Relaxed point defects in W4AlC3 (P63/mmc)

Each is one defect in a periodic cell, named by the atoms that it adds and removes. Nearby atoms may have rearranged, and its site needn't be the most stable one. Unless it was free, the lattice is the bulk crystal's, which may come from another functional.

One Al vacancy (Al17C54W72), relaxed in r2SCAN:
143
Lattice="-8.7431 0 0 4.3715 -7.5717 0 0 0 25.5139" pbc="T T T"
C -2.913 -5.047 0.009
C 0 -5.05 0.012
C 2.913 -5.047 0.009
C -7.284 -2.523 0.012
C -4.372 -2.522 0.011
C -1.459 -2.523 0.012
C -5.827 -0.001 0.011
C -2.916 -0.001 0.011
C 0 -0.001 0.009
W -2.914 -6.73 1.382
W 0 -6.733 1.389
W 2.914 -6.73 1.382
W -4.372 -4.207 1.382
W -1.456 -4.206 1.384
W 1.456 -4.206 1.384
W -5.827 -1.681 1.389
W -2.916 -1.681 1.389
W 0 -1.684 1.384
C -1.465 -7.567 2.832
C 1.465 -7.567 2.832
C 0 -5.052 2.823
C -2.912 -5.047 2.812
C 2.912 -5.047 2.812
C -7.283 -2.522 2.823
C -4.372 -2.533 2.832
C -1.461 -2.522 2.823
C 0 -0.002 2.812
W -2.927 -6.723 4.176
W 0 -6.73 4.19
W 2.927 -6.723 4.176
W -4.372 -4.221 4.176
W -1.467 -4.212 4.182
W 1.467 -4.212 4.182
W -5.829 -1.683 4.19
W -2.914 -1.683 4.19
W 0 -1.672 4.182
Al -1.542 -5.895 6.378
Al 1.542 -5.895 6.378
Al -5.781 -3.436 6.378
Al -2.962 -3.436 6.378
Al 0 -3.365 6.378
Al -7.323 -0.765 6.378
Al -4.372 -0.841 6.378
Al -1.42 -0.765 6.378
W -2.927 -6.723 8.581
W 0 -6.73 8.567
W 2.927 -6.723 8.581
W -4.372 -4.221 8.581
W -1.467 -4.212 8.575
W 1.467 -4.212 8.575
W -5.829 -1.683 8.567
W -2.914 -1.683 8.567
W 0 -1.672 8.575
C -1.465 -7.567 9.925
C 1.465 -7.567 9.925
C 0 -5.052 9.934
C -2.912 -5.047 9.945
C 2.912 -5.047 9.945
C -7.283 -2.522 9.934
C -4.372 -2.533 9.925
C -1.461 -2.522 9.934
C 0 -0.002 9.945
W -2.914 -6.73 11.375
W 0 -6.733 11.368
W 2.914 -6.73 11.375
W -4.372 -4.207 11.375
W -1.456 -4.206 11.373
W 1.456 -4.206 11.373
W -5.827 -1.681 11.368
W -2.916 -1.681 11.368
W 0 -1.684 11.373
C -2.913 -5.047 12.748
C 0 -5.05 12.745
C 2.913 -5.047 12.748
C -7.284 -2.523 12.745
C -4.372 -2.522 12.746
C -1.459 -2.523 12.745
C -5.827 -0.001 12.746
C -2.916 -0.001 12.746
C 0 -0.001 12.748
W -4.372 -5.889 14.122
W -1.457 -5.889 14.12
W 1.457 -5.889 14.12
W -5.829 -3.365 14.12
W -2.914 -3.365 14.12
W 0 -3.365 14.12
W -7.286 -0.841 14.12
W -4.372 -0.841 14.121
W -1.457 -0.841 14.12
C -2.914 -5.048 15.558
C 0 -5.047 15.558
C 2.914 -5.048 15.558
C -4.372 -2.524 15.558
C -1.457 -2.524 15.558
C 1.457 -2.524 15.558
C -5.829 0 15.558
C -2.914 0 15.558
C 0 0 15.558
W -4.372 -5.889 16.922
W -1.457 -5.889 16.922
W 1.457 -5.889 16.922
W -5.829 -3.365 16.922
W -2.914 -3.365 16.922
W 0 -3.365 16.921
W -7.286 -0.842 16.922
W -4.372 -0.841 16.922
W -1.457 -0.842 16.922
Al -2.914 -6.73 19.135
Al 0 -6.73 19.135
Al 2.914 -6.73 19.135
Al -4.372 -4.207 19.135
Al -1.457 -4.207 19.135
Al 1.457 -4.207 19.135
Al -5.829 -1.683 19.135
Al -2.914 -1.683 19.135
Al 0 -1.682 19.135
W -4.372 -5.889 21.349
W -1.457 -5.889 21.349
W 1.457 -5.889 21.349
W -5.829 -3.365 21.349
W -2.914 -3.365 21.349
W 0 -3.365 21.349
W -7.286 -0.842 21.349
W -4.372 -0.841 21.349
W -1.457 -0.842 21.349
C -2.914 -5.048 22.712
C 0 -5.047 22.713
C 2.914 -5.048 22.712
C -4.372 -2.524 22.713
C -1.457 -2.524 22.713
C 1.457 -2.524 22.713
C -5.829 0 22.713
C -2.914 0 22.713
C 0 0 22.712
W -4.372 -5.889 24.149
W -4.372 -0.841 24.15
W -1.457 -5.889 24.15
W 1.457 -5.889 24.15
W -5.829 -3.365 24.15
W -2.914 -3.365 24.15
W 0 -3.365 24.151
W -7.286 -0.841 24.15
W -1.457 -0.841 24.15
